Relaxed surfaces of Pd13Te2 (P-1)

Miller indices refer to the conventional cell with roughly a = 6.3 Å, b = 6.4 Å, c = 7.0 Å, alpha = 68.1°, beta = 70.0°, gamma = 84.1°. A slab's termination, or an adsorbate's site, needn't be the most stable one. Unless it was free, the lattice is the bulk crystal's, which may come from another functional.

A (010) slab with C added as an adsorbate (1 C, 26 Pd and 4 Te atoms), relaxed in RPBE with the first 15 atoms held:
31
Lattice="6.3515 0 0 -2.4033 6.6413 0 0 0 25.7186" pbc="T T F"
Te 4.03 3.925 6.168
Pd 3.309 1.24 6.378
Pd 0.109 5.095 6.738
Pd -0.501 2.226 7.112
Pd 2.763 6.044 7.359
Pd 2.014 3.268 7.836
Pd 1.336 0.511 8.201
Pd 4.618 4.317 8.725
Pd 3.924 1.462 9.037
Pd 0.866 5.336 9.422
Pd 0.131 2.559 9.854
Pd 3.43 6.364 10.165
Pd 2.73 3.553 10.635
Pd 1.987 0.829 10.994
Te -0.944 4.902 11.494
Te 4.511 1.559 11.733
Pd 1.568 5.613 12.229
Pd 0.806 2.893 12.603
Pd 0.156 0.101 13.059
Pd 3.447 3.863 13.341
Pd 2.724 1.104 13.808
Pd -0.389 4.951 14.238
Pd 5.295 2.135 14.583
Pd 2.234 5.984 14.989
Pd 1.514 3.061 15.425
Pd 0.852 0.297 15.881
Pd 4.041 4.179 16.257
C 2.146 4.652 16.359
Pd 3.383 1.254 16.574
Pd 0.36 5.096 16.994
Te -0.56 2.208 17.188

A (010) slab with C added as an adsorbate (1 C, 26 Pd and 4 Te atoms), relaxed in RPBE with the first 15 atoms held:
31
Lattice="6.3515 0 0 -2.4033 6.6413 0 0 0 25.7186" pbc="T T F"
Te 4.03 3.925 6.168
Pd 3.309 1.24 6.378
Pd 0.109 5.095 6.738
Pd -0.501 2.226 7.112
Pd 2.763 6.044 7.359
Pd 2.014 3.268 7.836
Pd 1.336 0.511 8.201
Pd 4.618 4.317 8.725
Pd 3.924 1.462 9.037
Pd 0.866 5.336 9.422
Pd 0.131 2.559 9.854
Pd 3.43 6.364 10.165
Pd 2.73 3.553 10.635
Pd 1.987 0.829 10.994
Te -0.944 4.902 11.494
Te 4.537 1.56 11.71
Pd 1.528 5.645 12.221
Pd 0.84 2.826 12.579
Pd -2.3 6.625 13.067
Pd 3.275 3.873 13.436
Pd 2.476 1.009 14.078
Pd -0.364 4.811 14.142
Pd 5.189 2.119 14.341
Pd 2.135 5.957 14.971
Pd 1.46 3.122 15.654
C 2.031 1.105 15.995
Pd 4.036 4.414 16.049
Pd 0.148 0.71 16.346
Pd 3.793 1.638 16.677
Pd 0.054 5.838 16.695
Te -0.493 3.263 17.524

A (010) slab with C added as an adsorbate (1 C, 26 Pd and 4 Te atoms), relaxed in RPBE with the first 15 atoms held:
31
Lattice="6.3515 0 0 -2.4033 6.6413 0 0 0 25.7186" pbc="T T F"
Te 4.03 3.925 6.168
Pd 3.309 1.24 6.378
Pd 0.109 5.095 6.738
Pd -0.501 2.226 7.112
Pd 2.763 6.044 7.359
Pd 2.014 3.268 7.836
Pd 1.336 0.511 8.201
Pd 4.618 4.317 8.725
Pd 3.924 1.462 9.037
Pd 0.866 5.336 9.422
Pd 0.131 2.559 9.854
Pd 3.43 6.364 10.165
Pd 2.73 3.553 10.635
Pd 1.987 0.829 10.994
Te -0.944 4.902 11.494
Te 4.514 1.57 11.74
Pd 1.569 5.614 12.233
Pd 0.799 2.886 12.616
Pd 0.151 0.124 13.081
Pd 3.479 3.851 13.353
Pd 2.747 1.124 13.858
Pd -0.351 5.004 14.277
Pd 5.349 2.122 14.794
Pd 2.265 5.925 14.948
Pd 1.566 3.115 15.461
C -0.318 3.702 15.797
Pd 0.85 0.369 15.929
Pd 4.087 4.107 16.287
Pd 3.396 1.293 16.618
Pd 0.327 5.174 17.006
Te 2.822 6.21 17.514

A (010) slab with C added as an adsorbate (1 C, 26 Pd and 4 Te atoms), relaxed in RPBE with the first 15 atoms held:
31
Lattice="6.3515 0 0 -2.4033 6.6413 0 0 0 25.7186" pbc="T T F"
Te 4.03 3.925 6.168
Pd 3.309 1.24 6.378
Pd 0.109 5.095 6.738
Pd -0.501 2.226 7.112
Pd 2.763 6.044 7.359
Pd 2.014 3.268 7.836
Pd 1.336 0.511 8.201
Pd 4.618 4.317 8.725
Pd 3.924 1.462 9.037
Pd 0.866 5.336 9.422
Pd 0.131 2.559 9.854
Pd 3.43 6.364 10.165
Pd 2.73 3.553 10.635
Pd 1.987 0.829 10.994
Te -0.944 4.902 11.494
Te 4.516 1.545 11.718
Pd 1.554 5.6 12.225
Pd 0.802 2.894 12.621
Pd 0.109 0.05 13.04
Pd 3.404 3.854 13.424
Pd 2.66 1.09 13.855
Pd -0.386 4.937 14.309
Pd 5.31 2.123 14.56
Pd 2.225 5.93 15.055
Pd 1.524 3.15 15.457
C 0.328 6.459 15.528
Pd 0.758 0.332 15.911
Pd 4.009 4.146 16.224
Pd 3.407 1.378 16.615
Pd 0.295 5.18 17.087
Te -0.459 2.515 17.161

A (010) slab (26 Pd and 4 Te atoms), relaxed in RPBE with the first 15 atoms held:
30
Lattice="6.3515 0 0 -2.4033 6.6413 0 0 0 25.7186" pbc="T T F"
Te 4.03 3.925 6.168
Pd 3.309 1.24 6.378
Pd 0.109 5.095 6.738
Pd -0.501 2.226 7.112
Pd 2.763 6.044 7.359
Pd 2.014 3.268 7.836
Pd 1.336 0.511 8.201
Pd 4.618 4.317 8.725
Pd 3.924 1.462 9.037
Pd 0.866 5.336 9.422
Pd 0.131 2.559 9.854
Pd 3.43 6.364 10.165
Pd 2.73 3.553 10.635
Pd 1.987 0.829 10.994
Te -0.944 4.902 11.494
Te 4.497 1.556 11.724
Pd 1.561 5.626 12.227
Pd 0.821 2.899 12.586
Pd 0.122 0.083 13.057
Pd 3.418 3.886 13.37
Pd 2.682 1.111 13.808
Pd -0.373 4.984 14.192
Pd 5.285 2.127 14.503
Pd 2.211 5.927 15.023
Pd 1.533 3.17 15.387
Pd 0.783 0.398 15.866
Pd 4.049 4.211 16.114
Pd 3.443 1.344 16.487
Pd 0.236 5.198 16.855
Te -0.482 2.514 17.063

A (010) slab with CH3 added as an adsorbate (1 C, 3 H, 26 Pd and 4 Te atoms), relaxed in RPBE with the first 15 atoms held:
34
Lattice="6.3515 0 0 -2.4033 6.6413 0 0 0 25.7186" pbc="T T F"
Te 4.03 3.925 6.168
Pd 3.309 1.24 6.378
Pd 0.109 5.095 6.738
Pd -0.501 2.226 7.112
Pd 2.763 6.044 7.359
Pd 2.014 3.268 7.836
Pd 1.336 0.511 8.201
Pd 4.618 4.317 8.725
Pd 3.924 1.462 9.037
Pd 0.866 5.336 9.422
Pd 0.131 2.559 9.854
Pd 3.43 6.364 10.165
Pd 2.73 3.553 10.635
Pd 1.987 0.829 10.994
Te -0.944 4.902 11.494
Te 4.495 1.551 11.729
Pd 1.553 5.623 12.241
Pd 0.827 2.907 12.594
Pd 0.135 0.07 13.049
Pd 3.425 3.893 13.384
Pd 2.686 1.12 13.8
Pd -0.369 4.98 14.239
Pd 5.293 2.125 14.486
Pd 2.221 5.935 15.023
Pd 1.524 3.21 15.419
Pd 0.791 0.404 15.84
Pd 4.088 4.223 16.13
Pd 3.445 1.365 16.481
Pd 0.249 5.337 16.947
Te -0.482 2.482 17.045
C 0.062 5.854 18.928
H 2.575 0.295 19.069
H -0.922 5.514 19.274
H 0.88 5.305 19.416

A (010) slab with O added as an adsorbate (1 O, 26 Pd and 4 Te atoms), relaxed in RPBE with the first 21 atoms held:
31
Lattice="6.3515 0 0 -2.4033 6.6413 0 0 0 25.7186" pbc="T T F"
Te 4.03 3.925 6.168
Pd 3.309 1.24 6.378
Pd 0.109 5.095 6.738
Pd -0.501 2.226 7.112
Pd 2.763 6.044 7.359
Pd 2.014 3.268 7.836
Pd 1.336 0.511 8.201
Pd 4.618 4.317 8.725
Pd 3.924 1.462 9.037
Pd 0.866 5.336 9.422
Pd 0.131 2.559 9.854
Pd 3.43 6.364 10.165
Pd 2.73 3.553 10.635
Pd 1.987 0.829 10.994
Te -0.944 4.902 11.494
Te 4.496 1.558 11.725
Pd 1.565 5.63 12.225
Pd 0.822 2.906 12.584
Pd 0.122 0.095 13.053
Pd 3.421 3.9 13.365
Pd 2.686 1.124 13.797
Pd -0.376 4.989 14.184
Pd 5.267 2.136 14.525
Pd 2.227 5.977 14.979
Pd 1.518 3.215 15.372
Pd 0.733 0.406 15.923
Pd 4.024 4.238 16.096
Pd 3.449 1.442 16.536
Pd 0.312 5.186 16.872
Te -0.482 2.614 17.07
O 2.091 0.339 17.516

A (010) slab with O added as an adsorbate (1 O, 26 Pd and 4 Te atoms), relaxed in RPBE with the first 21 atoms held:
31
Lattice="6.3515 0 0 -2.4033 6.6413 0 0 0 25.7186" pbc="T T F"
Te 4.03 3.925 6.168
Pd 3.309 1.24 6.378
Pd 0.109 5.095 6.738
Pd -0.501 2.226 7.112
Pd 2.763 6.044 7.359
Pd 2.014 3.268 7.836
Pd 1.336 0.511 8.201
Pd 4.618 4.317 8.725
Pd 3.924 1.462 9.037
Pd 0.866 5.336 9.422
Pd 0.131 2.559 9.854
Pd 3.43 6.364 10.165
Pd 2.73 3.553 10.635
Pd 1.987 0.829 10.994
Te -0.944 4.902 11.494
Te 4.496 1.558 11.725
Pd 1.565 5.63 12.225
Pd 0.822 2.906 12.584
Pd 0.122 0.095 13.053
Pd 3.421 3.9 13.365
Pd 2.686 1.124 13.797
Pd -0.404 4.97 14.199
Pd 5.274 2.171 14.525
Pd 2.188 5.945 14.988
Pd 1.518 3.082 15.344
Pd 0.841 0.361 15.845
Pd 3.999 4.224 16.26
Pd 3.415 1.355 16.51
Pd 0.339 5.052 16.884
O 2.373 5.465 16.958
Te -0.504 2.453 17.071

A (010) slab with CO added as an adsorbate (1 C, 1 O, 26 Pd and 4 Te atoms), relaxed in RPBE with the first 21 atoms held:
32
Lattice="6.3515 0 0 -2.4033 6.6413 0 0 0 25.7186" pbc="T T F"
Te 4.03 3.925 6.168
Pd 3.309 1.24 6.378
Pd 0.109 5.095 6.738
Pd -0.501 2.226 7.112
Pd 2.763 6.044 7.359
Pd 2.014 3.268 7.836
Pd 1.336 0.511 8.201
Pd 4.618 4.317 8.725
Pd 3.924 1.462 9.037
Pd 0.866 5.336 9.422
Pd 0.131 2.559 9.854
Pd 3.43 6.364 10.165
Pd 2.73 3.553 10.635
Pd 1.987 0.829 10.994
Te -0.944 4.902 11.494
Te 4.496 1.558 11.725
Pd 1.565 5.63 12.225
Pd 0.822 2.906 12.584
Pd 0.122 0.095 13.053
Pd 3.421 3.9 13.365
Pd 2.686 1.124 13.797
Pd -0.384 4.992 14.183
Pd 5.274 2.118 14.538
Pd 2.228 5.975 14.984
Pd 1.508 3.215 15.369
Pd 0.79 0.433 15.967
Pd 4.015 4.236 16.091
Pd 3.397 1.378 16.553
Pd 0.298 5.246 16.87
Te -0.523 2.63 17.076
C 2.061 0.327 17.736
O 1.785 0.534 18.875

A (010) slab with H added as an adsorbate (1 H, 26 Pd and 4 Te atoms), relaxed in RPBE with the first 21 atoms held:
31
Lattice="6.3515 0 0 -2.4033 6.6413 0 0 0 25.7186" pbc="T T F"
Te 4.03 3.925 6.168
Pd 3.309 1.24 6.378
Pd 0.109 5.095 6.738
Pd -0.501 2.226 7.112
Pd 2.763 6.044 7.359
Pd 2.014 3.268 7.836
Pd 1.336 0.511 8.201
Pd 4.618 4.317 8.725
Pd 3.924 1.462 9.037
Pd 0.866 5.336 9.422
Pd 0.131 2.559 9.854
Pd 3.43 6.364 10.165
Pd 2.73 3.553 10.635
Pd 1.987 0.829 10.994
Te -0.944 4.902 11.494
Te 4.496 1.558 11.725
Pd 1.565 5.63 12.225
Pd 0.822 2.906 12.584
Pd 0.122 0.095 13.053
Pd 3.421 3.9 13.365
Pd 2.686 1.124 13.797
Pd -0.378 4.994 14.19
Pd 5.278 2.132 14.514
Pd 2.219 5.957 15.008
Pd 1.529 3.202 15.371
Pd 0.782 0.427 15.885
Pd 4.035 4.228 16.103
Pd 3.433 1.378 16.515
Pd 0.274 5.205 16.87
H 2.125 0.26 17.125
Te -0.487 2.573 17.068

A (010) slab with H added as an adsorbate (1 H, 26 Pd and 4 Te atoms), relaxed in RPBE with the first 21 atoms held:
31
Lattice="6.3515 0 0 -2.4033 6.6413 0 0 0 25.7186" pbc="T T F"
Te 4.03 3.925 6.168
Pd 3.309 1.24 6.378
Pd 0.109 5.095 6.738
Pd -0.501 2.226 7.112
Pd 2.763 6.044 7.359
Pd 2.014 3.268 7.836
Pd 1.336 0.511 8.201
Pd 4.618 4.317 8.725
Pd 3.924 1.462 9.037
Pd 0.866 5.336 9.422
Pd 0.131 2.559 9.854
Pd 3.43 6.364 10.165
Pd 2.73 3.553 10.635
Pd 1.987 0.829 10.994
Te -0.944 4.902 11.494
Te 4.496 1.558 11.725
Pd 1.565 5.63 12.225
Pd 0.822 2.906 12.584
Pd 0.122 0.095 13.053
Pd 3.421 3.9 13.365
Pd 2.686 1.124 13.797
Pd -0.377 4.994 14.193
Pd 5.288 2.15 14.522
Pd 2.221 5.949 15.011
Pd 1.528 3.243 15.406
H 2.12 1.524 15.548
Pd 0.744 0.405 15.911
Pd 4.055 4.252 16.122
Pd 3.553 1.304 16.606
Pd 0.257 5.247 16.877
Te -0.468 2.621 17.108

A (010) slab with OH added as an adsorbate (1 H, 1 O, 26 Pd and 4 Te atoms), relaxed in RPBE with the first 21 atoms held:
32
Lattice="6.3515 0 0 -2.4033 6.6413 0 0 0 25.7186" pbc="T T F"
Te 4.03 3.925 6.168
Pd 3.309 1.24 6.378
Pd 0.109 5.095 6.738
Pd -0.501 2.226 7.112
Pd 2.763 6.044 7.359
Pd 2.014 3.268 7.836
Pd 1.336 0.511 8.201
Pd 4.618 4.317 8.725
Pd 3.924 1.462 9.037
Pd 0.866 5.336 9.422
Pd 0.131 2.559 9.854
Pd 3.43 6.364 10.165
Pd 2.73 3.553 10.635
Pd 1.987 0.829 10.994
Te -0.944 4.902 11.494
Te 4.496 1.558 11.725
Pd 1.565 5.63 12.225
Pd 0.822 2.906 12.584
Pd 0.122 0.095 13.053
Pd 3.421 3.9 13.365
Pd 2.686 1.124 13.797
Pd -0.376 4.995 14.22
Pd 5.248 2.133 14.51
Pd 2.206 5.944 14.976
Pd 1.52 3.195 15.364
Pd 0.767 0.416 15.812
Pd 4.039 4.229 16.107
Pd 3.472 1.352 16.557
Pd 0.313 5.199 16.938
Te -0.46 2.579 17.038
O 2.894 0.189 18.293
H 2.005 0.48 18.563

A (010) slab with OH added as an adsorbate (1 H, 1 O, 26 Pd and 4 Te atoms), relaxed in RPBE with the first 21 atoms held:
32
Lattice="6.3515 0 0 -2.4033 6.6413 0 0 0 25.7186" pbc="T T F"
Te 4.03 3.925 6.168
Pd 3.309 1.24 6.378
Pd 0.109 5.095 6.738
Pd -0.501 2.226 7.112
Pd 2.763 6.044 7.359
Pd 2.014 3.268 7.836
Pd 1.336 0.511 8.201
Pd 4.618 4.317 8.725
Pd 3.924 1.462 9.037
Pd 0.866 5.336 9.422
Pd 0.131 2.559 9.854
Pd 3.43 6.364 10.165
Pd 2.73 3.553 10.635
Pd 1.987 0.829 10.994
Te -0.944 4.902 11.494
Te 4.496 1.558 11.725
Pd 1.565 5.63 12.225
Pd 0.822 2.906 12.584
Pd 0.122 0.095 13.053
Pd 3.421 3.9 13.365
Pd 2.686 1.124 13.797
Pd -0.374 4.992 14.218
Pd 5.253 2.137 14.508
Pd 2.199 5.947 14.982
Pd 1.522 3.196 15.364
Pd 0.758 0.416 15.808
Pd 4.041 4.223 16.098
Pd 3.468 1.36 16.566
Pd 0.281 5.224 16.935
Te -0.45 2.581 17.039
O 2.901 0.211 18.316
H 3.718 0.018 18.811

A (113) slab (65 Pd and 10 Te atoms), relaxed in r2SCAN:
75
Lattice="8.373 0 0 4.3057 12.2777 0 0 0 23.9444" pbc="T T F"
Pd 8.509 5.06 7.203
Te 5.528 9.757 7.176
Pd 3.003 5.044 7.274
Pd 9.926 7.538 7.286
Pd 0.282 0.108 7.355
Pd 5.786 0.161 7.415
Pd 1.595 2.61 7.428
Te 7.159 2.598 7.421
Pd 4.413 2.655 7.399
Pd 5.759 5.103 7.423
Pd 4.325 7.432 7.376
Pd 7.173 7.526 7.356
Pd 11.294 9.947 7.428
Pd 3.034 0.263 7.467
Pd 8.497 10.053 7.529
Te 9.921 5.846 9.261
Pd 7.305 1.032 9.618
Pd 5.88 8.386 9.601
Pd 4.642 10.841 9.59
Pd 4.462 1.104 9.694
Pd 3.068 3.533 9.674
Pd 5.877 3.544 9.688
Pd 8.659 3.509 9.701
Pd 4.437 5.962 9.712
Pd 7.269 5.973 9.66
Pd 3.074 8.382 9.702
Pd 8.703 8.377 9.685
Pd 10.162 10.857 9.729
Pd 1.667 1.076 9.751
Te 7.476 11.052 9.851
Te 5.836 1.854 11.822
Pd 5.979 6.83 11.932
Pd 8.8 6.818 11.943
Pd 4.562 9.317 11.864
Pd 7.385 9.275 11.909
Pd 11.612 11.764 11.917
Pd 3.088 1.954 12.012
Pd 8.64 1.966 12.002
Pd 1.732 4.38 11.956
Pd 4.533 4.392 11.972
Pd 7.335 4.404 11.989
Pd 10.134 9.298 12.027
Pd 5.987 11.787 12.036
Te 3.231 6.93 12.123
Pd 8.811 11.745 12.081
Te 5.897 10.01 14.094
Pd 5.993 0.402 14.243
Pd 4.63 2.822 14.232
Pd 8.781 5.275 14.244
Pd 7.4 7.708 14.194
Pd 11.584 10.205 14.215
Pd 0.364 0.407 14.26
Pd 3.187 0.398 14.344
Pd 1.798 2.811 14.285
Pd 3.19 5.24 14.256
Pd 5.999 5.251 14.271
Pd 4.605 7.68 14.25
Pd 10.135 7.752 14.327
Pd 8.731 10.22 14.354
Te 7.519 2.938 14.683
Pd 4.875 11.009 16.416
Pd 3.308 3.681 16.522
Pd 4.654 6.129 16.546
Pd 7.472 6.174 16.516
Te 10.281 6.186 16.523
Pd 6.033 8.521 16.478
Pd 3.281 8.623 16.529
Pd 10.452 11.114 16.517
Pd 1.894 1.258 16.588
Pd 4.742 1.352 16.568
Pd 8.785 8.676 16.59
Pd 7.514 1.246 16.658
Pd 6.064 3.74 16.67
Pd 8.931 3.724 16.742
Te 7.844 11.305 16.768

A (221) slab (65 Pd and 10 Te atoms), relaxed in r2SCAN:
75
Lattice="8.373 0 0 -3.8395 12.3716 0 0 0 23.5478" pbc="T T F"
Pd 2.888 1.742 7.119
Pd 4.542 9.24 7.101
Pd -0.005 1.621 7.249
Pd 5.645 1.726 7.233
Te 1.267 3.917 7.216
Pd 4.261 4.292 7.189
Pd 0.316 6.62 7.201
Pd 5.88 6.664 7.216
Te 3.178 6.946 7.236
Pd -1.036 9.125 7.214
Pd 1.714 9.206 7.23
Pd 0.417 11.654 7.212
Pd 7.008 4.142 7.253
Pd -2.379 11.624 7.296
Pd 3.178 11.638 7.267
Te 3.049 0.338 9.403
Pd 4.289 2.669 9.438
Pd 2.938 5.091 9.446
Te -2.604 9.785 9.362
Pd 0.078 0.097 9.548
Pd 5.677 0.109 9.53
Pd 1.472 2.581 9.512
Pd 7.078 2.559 9.542
Pd 0.175 5.053 9.464
Pd 5.754 5.053 9.543
Pd -1.099 7.525 9.467
Pd 4.423 7.478 9.497
Pd 1.645 7.573 9.475
Pd 3.107 10.02 9.528
Pd 0.314 10.067 9.489
Te 5.546 3.244 11.732
Pd -2.589 8.472 11.734
Pd 0.269 8.499 11.742
Pd -1.113 10.958 11.698
Pd 4.178 0.95 11.806
Pd 7.035 0.976 11.814
Pd 1.416 1.058 11.785
Pd 0.086 3.533 11.774
Pd 2.863 3.499 11.785
Pd 1.584 5.949 11.762
Pd 4.361 5.915 11.774
Te -1.099 6.205 11.815
Pd 3.031 8.39 11.763
Pd 1.72 10.862 11.85
Pd 4.49 10.91 11.774
Pd -1.308 4.395 14.005
Pd 2.974 6.868 14.036
Pd 5.741 6.889 14.006
Pd -1.23 9.339 14.018
Pd 4.369 9.351 14
Pd -2.5 11.8 14.02
Pd 2.802 1.875 14.073
Pd 5.545 1.923 14.081
Pd 0.023 1.97 14.051
Pd 1.509 4.357 14.101
Pd 4.272 4.396 14.083
Pd 0.157 6.779 14.109
Te 1.397 9.11 14.144
Pd 0.293 11.753 14.059
Te 3.211 12.035 14.186
Pd 2.732 0.242 16.318
Pd 5.482 0.323 16.334
Te 1.269 2.503 16.311
Pd 4.13 2.828 16.347
Pd 6.94 2.784 16.332
Pd 5.811 5.307 16.295
Te 3.18 5.531 16.332
Pd -1.198 7.722 16.315
Pd 4.451 7.828 16.299
Pd -2.571 10.182 16.281
Pd 0.19 10.165 16.336
Pd 2.986 10.196 16.252
Pd 8.278 0.208 16.447
Pd 0.186 5.157 16.359
Pd 1.559 7.706 16.429

A (-211) slab (65 Pd and 10 Te atoms), relaxed in r2SCAN:
75
Lattice="7.439 0 0 -2.6043 13.7557 0 0 0 24.0616" pbc="T T F"
Te 5.401 6.566 7.165
Pd 2.12 10.366 7.331
Pd 1.529 13.189 7.326
Pd 1.448 0.285 7.445
Pd 5.739 3.909 7.358
Pd 3.104 4.911 7.386
Pd 0.502 5.811 7.378
Pd -0.032 8.6 7.433
Pd -0.65 11.323 7.411
Pd 6.215 1.211 7.454
Pd 3.581 2.139 7.452
Te 0.956 3.023 7.478
Pd 2.641 7.642 7.513
Pd 4.179 12.237 7.507
Pd 4.741 9.424 7.578
Te 1.064 11.621 9.332
Pd 4.603 5.278 9.62
Pd -0.785 7.125 9.618
Pd 3.027 0.616 9.742
Pd 0.381 1.521 9.69
Pd 5.1 2.488 9.711
Pd 2.482 3.423 9.683
Pd -0.181 4.361 9.651
Pd 1.908 6.174 9.723
Pd 1.412 8.935 9.75
Pd 3.044 13.485 9.741
Pd -1.15 9.89 9.834
Pd 3.613 10.787 9.796
Pd -1.691 12.582 9.801
Te 3.977 8.117 9.924
Te 6.768 2.793 11.789
Pd 6.148 5.571 11.916
Pd 7.134 0.087 12.045
Pd 4.529 0.996 12.031
Pd 1.924 1.905 12.017
Pd 4.05 3.741 11.974
Pd 1.364 4.639 11.963
Pd 3.508 6.439 11.96
Pd 0.801 7.409 11.987
Pd 5.653 8.339 12.075
Pd 2.946 9.309 12.101
Pd 0.306 10.177 12.146
Pd 5.09 11.109 12.098
Pd 2.405 12.007 12.088
Te -0.314 12.955 12.273
Te 2.477 7.631 14.138
Pd 0.165 5.858 14.228
Pd 6.032 1.377 14.319
Pd 3.41 2.263 14.32
Pd 0.706 3.166 14.26
Pd 2.841 4.96 14.265
Pd 5.042 6.813 14.312
Pd 4.546 9.574 14.339
Pd 1.239 0.471 14.372
Pd -0.199 8.623 14.444
Pd 1.851 10.47 14.442
Pd -0.804 11.387 14.41
Pd 3.972 12.325 14.379
Pd 1.354 13.26 14.35
Te 5.39 4.127 14.729
Pd 1.713 6.324 16.484
Pd 3.813 8.106 16.548
Pd 2.843 0.781 16.608
Pd 0.172 1.707 16.616
Pd 2.275 3.511 16.555
Pd -0.953 7.148 16.629
Te -1.941 12.725 16.583
Pd 2.873 13.608 16.61
Pd 4.925 2.559 16.735
Pd -0.335 4.424 16.651
Pd 4.335 5.382 16.731
Pd -1.487 9.937 16.683
Pd 3.35 10.837 16.676
Pd 0.715 11.838 16.704
Te 1.053 9.182 16.897
